Relaxed structures: Cmce BaSiN2(010) on P-3m1 SrMg2Bi2(10-11)

2 cells of BaSiN2(010) on 2 of SrMg2Bi2(10-11), with [101] along [2-1-1-3]; the film is strained by +3.3% and −1.9% in the plane and −0.1% along its normal. The learned potential PET-MAD placed the film on the substrate, for up to three pairs of terminations. DFT then relaxed up to 6 Å on each side of the interface, with the rest of the substrate held and the rest of the film rigid, and the same atoms of each slab alone.

The interface (32 Ba, 24 Bi, 24 Mg, 64 N, 32 Si and 12 Sr atoms), relaxed in r2SCAN+rVV10:
188
Lattice="2.3979 8.9598 0 -9.5916 0 0 0 0 56" pbc="T T F"
Mg -7.2 4.413 6.566
Mg -2.404 4.413 6.566
Bi -4.802 5.909 6.856
Bi -0.006 5.909 6.856
Sr -7.197 8.332 7.289
Sr -2.402 8.332 7.289
Bi -7.198 1.738 7.451
Bi -2.402 1.738 7.451
Mg -4.8 3.174 8.335
Mg -0.004 3.174 8.335
Mg -4.795 6.266 9.79
Mg 0.001 6.266 9.79
Bi -7.195 7.78 10.627
Bi -2.399 7.78 10.627
Sr -7.194 1.259 10.928
Sr -2.398 1.259 10.928
Bi -4.796 3.685 11.221
Bi 0 3.685 11.221
Mg -7.194 5.178 12.002
Mg -2.398 5.178 12.002
Mg -7.194 8.225 13.534
Mg -2.398 8.225 13.534
Bi -7.194 0.758 14.315
Bi -2.398 0.758 14.315
Sr -4.796 3.184 14.608
Sr 0 3.184 14.608
Bi -7.194 5.61 14.901
Bi -2.398 5.61 14.901
Mg -4.796 7.103 15.683
Mg 0 7.103 15.683
Mg -7.194 1.19 17.214
Mg -2.398 1.19 17.214
Bi -4.796 2.683 17.995
Bi 0 2.683 17.995
Sr -7.194 5.109 18.288
Sr -2.398 5.109 18.288
Bi -4.796 7.535 18.581
Bi 0 7.535 18.581
Mg -4.796 0.069 19.363
Mg 0 0.069 19.363
Mg -4.796 3.115 20.894
Mg 0 3.115 20.894
Bi -7.194 4.608 21.675
Bi -2.398 4.608 21.675
Sr 0.005 6.982 22.035
Sr -4.8 6.983 22.054
Bi -4.787 0.48 22.215
Bi -0.007 0.472 22.259
Mg -7.202 1.984 22.968
Mg -2.393 2.001 23.042
Mg -2.41 5.017 24.631
Mg -7.132 5.057 24.578
Sr -2.456 8.868 25.415
Bi 0.033 6.416 25.578
Sr -7.199 8.914 25.584
Bi -4.786 6.415 25.656
Bi -7.132 2.419 25.819
Bi -2.36 2.408 25.916
Mg 0.118 3.6 27.192
Mg -4.733 3.591 27.263
Ba -6.961 5.729 28.615
Ba -1.578 6.124 28.712
Ba -3.125 0.907 28.882
Ba -7.324 1.431 28.977
N -5.119 3.112 29.327
N 0.475 3.947 29.295
N -3.047 8.376 29.45
N -0.503 1.273 29.525
N -4.172 5.745 29.528
N 0.786 7.593 29.483
N -2.325 3.53 29.687
N -5.944 7.976 29.723
Si -0.773 2.894 30.011
Si -3.876 4.155 30.039
Si -4.364 7.358 30.04
Si 2.087 8.618 30.071
Si -5.565 2.884 31.084
Si 0.927 4.173 31.059
Si 0.408 7.359 31.174
Si -2.675 8.617 31.159
N -7.124 3.508 31.442
N -1.134 7.996 31.649
N -5.335 1.285 31.678
N -0.327 3.135 31.702
N -4.307 3.898 31.737
N 0.678 5.744 31.716
N -3.963 7.593 31.775
N 1.687 8.41 31.803
Ba -2.098 5.431 32.433
Ba -6.139 6.063 32.4
Ba -8.115 0.961 32.455
Ba -2.539 1.605 32.452
Ba -5.099 3.218 34.374
Ba 0.463 3.82 34.374
Ba 0.896 7.698 34.374
Ba -3.134 8.3 34.374
N -3.369 0.869 35.082
N -7.263 1.692 35.083
N -2.319 3.521 35.093
N -6.966 5.349 35.082
N -1.268 6.171 35.083
N -5.916 8.001 35.093
N -0.521 1.28 35.23
N -4.118 5.76 35.23
Si -8.561 0.647 35.687
Si -2.072 1.915 35.686
Si -2.566 5.127 35.687
Si -5.669 6.394 35.686
Si -3.766 0.648 36.801
Si -6.87 1.917 36.801
Si -7.363 5.128 36.801
Si -0.875 6.397 36.801
N -5.316 1.286 37.256
N 0.679 5.766 37.256
N -8.165 0.87 37.405
N -2.466 1.69 37.404
N -7.123 3.522 37.396
N -2.171 5.35 37.405
N -6.062 6.17 37.404
N -1.128 8.002 37.396
Ba -0.307 3.224 38.114
Ba -4.333 3.821 38.114
Ba -3.904 7.704 38.114
Ba 1.661 8.301 38.114
Ba -3.301 0.978 40.053
Ba -7.33 1.58 40.052
Ba -6.898 5.458 40.053
Ba -1.336 6.06 40.052
N -0.521 1.281 40.772
N -5.168 3.109 40.761
N 0.53 3.931 40.762
N -4.118 5.761 40.772
N 0.827 7.589 40.761
N -3.066 8.411 40.762
N -2.32 3.52 40.908
N -5.916 8 40.908
Si -0.768 2.887 41.365
Si -3.871 4.155 41.365
Si -4.364 7.367 41.365
Si 2.124 8.634 41.365
Si -5.564 2.888 42.48
Si 0.924 4.157 42.479
Si 0.431 7.368 42.48
Si -2.673 8.637 42.479
N -7.114 3.526 42.934
N -1.12 8.006 42.934
N -5.324 1.282 43.075
N -0.372 3.11 43.084
N -4.264 3.93 43.083
N 0.671 5.762 43.075
N -3.969 7.59 43.084
N 1.731 8.41 43.083
Ba -8.1 0.984 43.792
Ba -2.535 1.581 43.792
Ba -2.105 5.464 43.792
Ba -6.132 6.061 43.792
Ba -5.112 3.202 45.733
Ba 0.479 3.848 45.732
Ba 0.882 7.682 45.733
Ba -3.117 8.328 45.732
N -3.362 0.89 46.446
N -7.27 1.688 46.445
N -2.32 3.528 46.397
N -6.959 5.37 46.446
N -1.275 6.168 46.445
N -5.917 8.008 46.397
N -0.521 1.286 46.576
N -4.118 5.766 46.576
Si -8.566 0.641 47.023
Si -2.066 1.935 47.024
Si -2.571 5.121 47.023
Si -5.662 6.415 47.024
Si -3.734 0.679 48.185
Si -6.9 1.898 48.185
Si -7.331 5.159 48.185
Si -0.905 6.378 48.185
N -5.317 1.289 48.578
N 0.677 5.769 48.578
N -2.434 1.743 48.75
N -7.121 3.527 48.711
N -6.031 6.223 48.75
N -1.126 8.007 48.711
N -8.201 0.834 48.751
N -2.206 5.314 48.751
Ba -0.207 3.288 49.439
Ba -4.423 3.768 49.429
Ba -3.803 7.768 49.439
Ba 1.572 8.248 49.429

The strained slab of Cmce BaSiN2(010) alone (32 Ba, 64 N and 32 Si atoms), relaxed in r2SCAN+rVV10:
128
Lattice="2.3979 8.9598 0 -9.5916 0 0 0 0 34.56" pbc="T T F"
Ba -3.223 1.043 7.003
Ba -7.42 1.531 7.003
Ba -6.82 5.523 7.003
Ba -1.425 6.011 7.003
N -5.202 3.083 7.609
N 0.56 3.963 7.608
N 0.792 7.563 7.609
N -3.037 8.443 7.608
N -0.529 1.285 7.652
N -4.125 5.764 7.652
N -2.322 3.528 7.798
N -5.919 8.008 7.798
Si -0.742 2.911 8.177
Si -3.904 4.139 8.177
Si -4.339 7.391 8.177
Si 2.091 8.619 8.177
Si -5.567 2.881 9.337
Si 0.927 4.162 9.337
Si 0.427 7.361 9.337
Si -2.67 8.641 9.336
N -7.118 3.518 9.783
N -1.123 7.998 9.783
N -5.314 1.282 9.943
N -0.367 3.121 9.917
N -4.278 3.927 9.917
N 0.68 5.762 9.943
N -3.963 7.601 9.917
N 1.717 8.406 9.917
Ba -8.109 0.956 10.645
Ba -2.523 1.601 10.644
Ba -2.114 5.436 10.645
Ba -6.12 6.081 10.644
Ba -5.099 3.215 12.572
Ba 0.463 3.817 12.572
Ba 0.895 7.695 12.572
Ba -3.134 8.297 12.572
N -3.37 0.866 13.28
N -7.263 1.688 13.281
N -2.319 3.518 13.291
N -6.966 5.346 13.28
N -1.268 6.168 13.281
N -5.916 7.998 13.291
N -0.521 1.277 13.428
N -4.118 5.757 13.428
Si -8.561 0.644 13.885
Si -2.073 1.912 13.884
Si -2.566 5.124 13.885
Si -5.669 6.391 13.884
Si -3.766 0.645 14.999
Si -6.87 1.914 14.999
Si -7.363 5.125 14.999
Si -0.875 6.394 14.999
N -5.316 1.283 15.454
N 0.679 5.763 15.454
N -8.165 0.867 15.603
N -2.466 1.687 15.602
N -7.123 3.519 15.594
N -2.171 5.347 15.603
N -6.063 6.167 15.602
N -1.128 7.999 15.594
Ba -0.307 3.221 16.312
Ba -4.334 3.818 16.312
Ba -3.904 7.701 16.312
Ba 1.661 8.298 16.312
Ba -3.301 0.975 18.251
Ba -7.33 1.577 18.25
Ba -6.898 5.455 18.251
Ba -1.336 6.057 18.25
N -0.521 1.278 18.97
N -5.168 3.106 18.959
N 0.53 3.929 18.96
N -4.118 5.758 18.97
N 0.827 7.586 18.959
N -3.067 8.408 18.96
N -2.32 3.517 19.106
N -5.916 7.997 19.106
Si -0.768 2.884 19.564
Si -3.871 4.152 19.563
Si -4.365 7.364 19.564
Si 2.124 8.632 19.563
Si -5.564 2.885 20.678
Si 0.923 4.154 20.677
Si 0.43 7.365 20.678
Si -2.674 8.634 20.677
N -7.115 3.523 21.132
N -1.12 8.003 21.132
N -5.324 1.279 21.273
N -0.372 3.107 21.282
N -4.264 3.927 21.281
N 0.67 5.759 21.273
N -3.969 7.587 21.282
N 1.731 8.407 21.281
Ba -8.1 0.981 21.991
Ba -2.535 1.578 21.99
Ba -2.105 5.461 21.991
Ba -6.132 6.058 21.99
Ba -5.113 3.199 23.931
Ba 0.479 3.845 23.93
Ba 0.882 7.679 23.931
Ba -3.118 8.325 23.93
N -3.363 0.887 24.644
N -7.27 1.685 24.643
N -2.32 3.525 24.595
N -6.96 5.367 24.644
N -1.275 6.165 24.643
N -5.917 8.005 24.595
N -0.521 1.283 24.774
N -4.118 5.763 24.774
Si -8.566 0.638 25.221
Si -2.066 1.932 25.222
Si -2.571 5.118 25.221
Si -5.663 6.412 25.222
Si -3.734 0.676 26.383
Si -6.9 1.895 26.383
Si -7.331 5.156 26.383
Si -0.905 6.375 26.383
N -5.317 1.286 26.776
N 0.677 5.766 26.776
N -8.201 0.831 26.949
N -2.434 1.74 26.948
N -7.121 3.524 26.909
N -2.206 5.311 26.949
N -6.031 6.22 26.948
N -1.127 8.004 26.909
Ba -0.207 3.285 27.637
Ba -4.423 3.765 27.627
Ba -3.804 7.765 27.637
Ba 1.572 8.245 27.627
